Relaxed structures from a DFT study of CH3C(CH2)(CH3)NH2 adsorbed on N/Ti-terminated TiN(100)

They can include metastable forms and reference structures, such as a clean host or a free molecule. Learned potentials proposed many of the starting structures, and made any amorphous part.

A slab (C4H10N49Ti48), relaxed in rev-vdW-DF2 with the first 48 atoms held:
111
Lattice="10.7848 0 0 -4.148 9.9552 0 0 0 25" pbc="T T F"
N 0.01 0 6
Ti 2.084 0.415 6
N 4.158 0.83 6
Ti 6.232 1.244 6
N 8.306 1.659 6
Ti -0.405 2.074 6
N 1.669 2.489 6
Ti 3.743 2.904 6
N 5.817 3.318 6
Ti 7.891 3.733 6
N -0.82 4.148 6
Ti 1.254 4.563 6
N 3.328 4.978 6
Ti 5.402 5.392 6
N 7.476 5.807 6
Ti -1.234 6.222 6
N 0.84 6.637 6
Ti 2.914 7.052 6
N 4.988 7.466 6
Ti 7.062 7.881 6
N -1.649 8.296 6
Ti 0.425 8.711 6
N 2.499 9.126 6
Ti 4.573 9.54 6
Ti 0.01 0 8.115
N 2.084 0.415 8.115
Ti 4.158 0.83 8.115
N 6.232 1.244 8.115
Ti 8.306 1.659 8.115
N -0.405 2.074 8.115
Ti 1.669 2.489 8.115
N 3.743 2.904 8.115
Ti 5.817 3.318 8.115
N 7.891 3.733 8.115
Ti -0.82 4.148 8.115
N 1.254 4.563 8.115
Ti 3.328 4.978 8.115
N 5.402 5.392 8.115
Ti 7.476 5.807 8.115
N -1.234 6.222 8.115
Ti 0.84 6.637 8.115
N 2.914 7.052 8.115
Ti 4.988 7.466 8.115
N 7.062 7.881 8.115
Ti -1.649 8.296 8.115
N 0.425 8.711 8.115
Ti 2.499 9.126 8.115
N 4.573 9.54 8.115
Ti 2.085 0.376 10.225
N 4.158 0.827 10.245
Ti 6.237 1.254 10.221
N 8.308 1.659 10.24
Ti -0.406 2.061 10.22
N 1.67 2.487 10.246
Ti 3.745 2.916 10.222
N 5.816 3.32 10.241
Ti 7.886 3.725 10.222
N -0.82 4.152 10.242
Ti 1.255 4.594 10.231
N 3.324 4.981 10.243
Ti 5.392 5.386 10.221
N 7.478 5.809 10.242
Ti -1.218 6.262 10.229
N 0.836 6.639 10.245
Ti 2.885 7.038 10.232
N 4.989 7.467 10.246
Ti 7.098 7.896 10.224
Ti 0.394 8.68 10.232
N 2.495 9.124 10.242
Ti 4.586 9.548 10.219
N -4.132 9.953 10.245
N -1.647 8.295 10.253
Ti 4.158 0.833 12.233
Ti 8.309 1.66 12.235
Ti 1.669 2.492 12.231
Ti 5.817 3.319 12.237
Ti -0.822 4.137 12.225
Ti 3.328 4.98 12.239
Ti 7.47 5.807 12.229
Ti 4.986 7.467 12.23
Ti 2.509 9.136 12.22
Ti -4.133 9.953 12.242
N -1.248 6.206 12.335
Ti 0.819 6.634 12.345
N 0.443 8.732 12.347
N 2.086 0.424 12.379
N 6.233 1.245 12.388
N -0.403 2.073 12.386
N 3.742 2.903 12.388
N 7.891 3.734 12.387
N 1.25 4.553 12.393
N 5.401 5.394 12.387
N 2.921 7.06 12.393
N 7.053 7.875 12.38
N 4.574 9.54 12.385
Ti -1.645 8.282 12.464
H -1.657 5.458 14.574
N 0.712 6.851 14.607
H 1.344 7.652 14.731
C -1.39 8.225 14.675
H -0.955 9.22 14.901
H 1.19 6.061 15.061
H -2.395 8.23 15.138
C -0.553 7.154 15.389
C -1.323 5.84 15.549
H -0.703 5.066 16.035
H -2.211 6.003 16.176
H 0.479 8.553 16.71
C -0.121 7.633 16.789
H 0.476 6.87 17.32
H -1.004 7.864 17.402

A slab (C4H10N49Ti48), relaxed in rev-vdW-DF2 with the first 48 atoms held:
111
Lattice="10.7848 0 0 -4.148 9.9552 0 0 0 25" pbc="T T F"
N 0.01 0 6
Ti 2.084 0.415 6
N 4.158 0.83 6
Ti 6.232 1.244 6
N 8.306 1.659 6
Ti -0.405 2.074 6
N 1.669 2.489 6
Ti 3.743 2.904 6
N 5.817 3.318 6
Ti 7.891 3.733 6
N -0.82 4.148 6
Ti 1.254 4.563 6
N 3.328 4.978 6
Ti 5.402 5.392 6
N 7.476 5.807 6
Ti -1.234 6.222 6
N 0.84 6.637 6
Ti 2.914 7.052 6
N 4.988 7.466 6
Ti 7.062 7.881 6
N -1.649 8.296 6
Ti 0.425 8.711 6
N 2.499 9.126 6
Ti 4.573 9.54 6
Ti 0.01 0 8.115
N 2.084 0.415 8.115
Ti 4.158 0.83 8.115
N 6.232 1.244 8.115
Ti 8.306 1.659 8.115
N -0.405 2.074 8.115
Ti 1.669 2.489 8.115
N 3.743 2.904 8.115
Ti 5.817 3.318 8.115
N 7.891 3.733 8.115
Ti -0.82 4.148 8.115
N 1.254 4.563 8.115
Ti 3.328 4.978 8.115
N 5.402 5.392 8.115
Ti 7.476 5.807 8.115
N -1.234 6.222 8.115
Ti 0.84 6.637 8.115
N 2.914 7.052 8.115
Ti 4.988 7.466 8.115
N 7.062 7.881 8.115
Ti -1.649 8.296 8.115
N 0.425 8.711 8.115
Ti 2.499 9.126 8.115
N 4.573 9.54 8.115
N 0.011 0.003 10.223
Ti 2.089 0.378 10.234
Ti 6.232 1.238 10.224
N 8.306 1.654 10.239
Ti -0.405 2.067 10.216
N 1.671 2.485 10.243
Ti 3.746 2.907 10.225
N 5.817 3.32 10.245
Ti 7.889 3.726 10.216
N -0.819 4.154 10.241
Ti 1.26 4.576 10.224
N 3.33 4.982 10.248
Ti 5.393 5.411 10.236
N 7.478 5.805 10.23
Ti -1.234 6.259 10.223
Ti 2.923 7.055 10.238
Ti 7.08 7.893 10.198
Ti 0.396 8.7 10.235
Ti 4.58 9.525 10.233
N 4.156 0.826 10.252
N 0.842 6.643 10.251
N 4.993 7.468 10.256
N -1.651 8.296 10.261
N 2.495 9.121 10.253
Ti -0.001 0.026 12.222
Ti 4.153 0.813 12.249
Ti 8.305 1.664 12.231
Ti 1.673 2.497 12.228
Ti 5.817 3.314 12.236
Ti -0.817 4.14 12.226
Ti 3.331 4.992 12.245
Ti 7.492 5.783 12.211
Ti 0.825 6.646 12.247
N 7.057 7.883 12.233
Ti 2.512 9.122 12.244
Ti 5.05 7.489 12.345
N 2.078 0.421 12.391
N 6.228 1.242 12.39
N -0.404 2.084 12.376
N 3.743 2.904 12.39
N 7.895 3.73 12.384
N 1.257 4.565 12.388
N 5.417 5.386 12.397
N -1.233 6.206 12.36
N 2.916 7.057 12.407
N 0.416 8.709 12.405
N 4.573 9.553 12.389
Ti -1.736 8.281 12.492
H 0.379 0.276 14.364
N 5.806 7.505 14.623
H 5.966 6.493 14.725
C -2.417 7.913 14.656
H -2.192 6.841 14.843
H 4.988 7.692 15.219
C 6.986 8.219 15.292
H -1.678 8.461 15.278
C 6.692 9.722 15.289
H 5.63 9.948 15.469
H 0.649 0.261 16.073
H 7.123 6.655 16.814
C 6.979 7.745 16.762
H 6.028 7.994 17.268
H -2.987 8.219 17.322
